Relaxed structures: C2/m In2Ge2O7(010) on P-3c1 Mg4Ta2O9(0001)

2 cells of In2Ge2O7(010) on 3 of Mg4Ta2O9(0001), with [001] along [11-20]; the film is strained by +4.8% and +1.2% in the plane and −3.7% along its normal. The learned potential PET-MAD placed the film on the substrate, for up to three pairs of terminations. DFT then relaxed up to 6 Å on each side of the interface, with the rest of the substrate held and the rest of the film rigid, and the same atoms of each slab alone.

The strained slab of C2/m In2Ge2O7(010) alone (20 Ge, 20 In and 70 O atoms), relaxed in r2SCAN+rVV10:
110
Lattice="5.1353 0 0 -2.5676 13.3419 0 0 0 33.6" pbc="T T F"
O 3.217 1.289 6.724
O 1.027 4.087 6.722
O -0.634 7.96 6.723
O 2.311 10.758 6.722
In -0.445 2.688 6.949
In 0.839 9.359 6.949
O 2.761 6.026 7.844
O -1.091 12.697 7.844
Ge 2.268 0.887 8.161
Ge 1.976 4.49 8.159
Ge 3.551 7.558 8.16
Ge -1.875 11.161 8.159
O 0.844 1.92 8.44
O 3.402 3.46 8.439
O 2.128 8.591 8.44
O -0.449 10.131 8.44
O 3.285 0.89 9.616
O 0.959 4.486 9.615
O -0.566 7.561 9.615
O 2.243 11.157 9.616
In -0.445 2.69 10.03
In 0.839 9.361 10.03
In 0.198 6.024 10.872
In 1.481 12.696 10.872
O 0.312 1.074 11.164
O 3.932 4.306 11.163
O 1.596 7.744 11.164
O 0.08 10.977 11.163
Ge 1.391 1.112 12.557
O 2.122 2.69 12.556
Ge 2.854 4.267 12.557
O 1.492 5.397 12.556
O -1.096 6.655 12.557
Ge 2.675 7.783 12.557
O -1.729 9.361 12.556
Ge -0.997 10.938 12.557
O 2.776 12.068 12.556
O 0.187 13.326 12.557
O 0.35 1.073 13.985
O 3.898 4.307 13.984
O 1.633 7.744 13.985
O 0.046 10.978 13.984
In 0.198 6.025 14.222
In 1.481 12.696 14.222
In -0.445 2.69 15.135
In 0.839 9.361 15.135
O 3.254 0.972 15.371
O 0.991 4.407 15.372
O -0.597 7.643 15.371
O 2.275 11.078 15.372
Ge 2.212 0.932 16.799
O 0.85 2.062 16.798
O 3.397 3.319 16.799
Ge 2.033 4.447 16.799
O 2.764 6.025 16.798
Ge 3.496 7.603 16.799
O 2.134 8.733 16.798
O -0.454 9.99 16.799
Ge -1.818 11.118 16.799
O -1.087 12.696 16.798
O 3.256 0.972 18.226
O 0.991 4.408 18.227
O -0.596 7.642 18.226
O 2.275 11.079 18.227
In -0.444 2.69 18.464
In 0.839 9.361 18.464
In 0.197 6.025 19.377
In 1.481 12.696 19.377
O 0.349 1.072 19.613
O 3.896 4.308 19.613
O 1.633 7.743 19.613
O 0.045 10.979 19.613
Ge 1.391 1.112 21.041
O 2.122 2.69 21.04
Ge 2.854 4.267 21.041
O 1.492 5.397 21.04
O -1.096 6.655 21.041
Ge 2.675 7.783 21.041
O -1.729 9.361 21.04
Ge -0.997 10.938 21.041
O 2.776 12.068 21.04
O 0.187 13.326 21.041
O 0.314 1.073 22.435
O 3.931 4.306 22.436
O 1.598 7.744 22.435
O 0.08 10.977 22.436
In 0.197 6.024 22.725
In 1.481 12.695 22.725
In -0.446 2.688 23.569
In 0.838 9.359 23.569
O 3.287 0.891 23.984
O 0.96 4.487 23.98
O -0.564 7.561 23.984
O 2.244 11.158 23.98
O 0.845 1.92 25.16
O 3.399 3.457 25.16
O 2.128 8.591 25.16
O -0.452 10.127 25.16
Ge 2.27 0.887 25.44
Ge 1.975 4.491 25.438
Ge 3.553 7.558 25.44
Ge -1.876 11.162 25.438
O 2.764 6.025 25.752
O -1.088 12.696 25.752
In -0.445 2.688 26.649
In 0.839 9.358 26.649
O 3.217 1.29 26.878
O 1.025 4.088 26.874
O -0.634 7.961 26.878
O 2.309 10.759 26.874
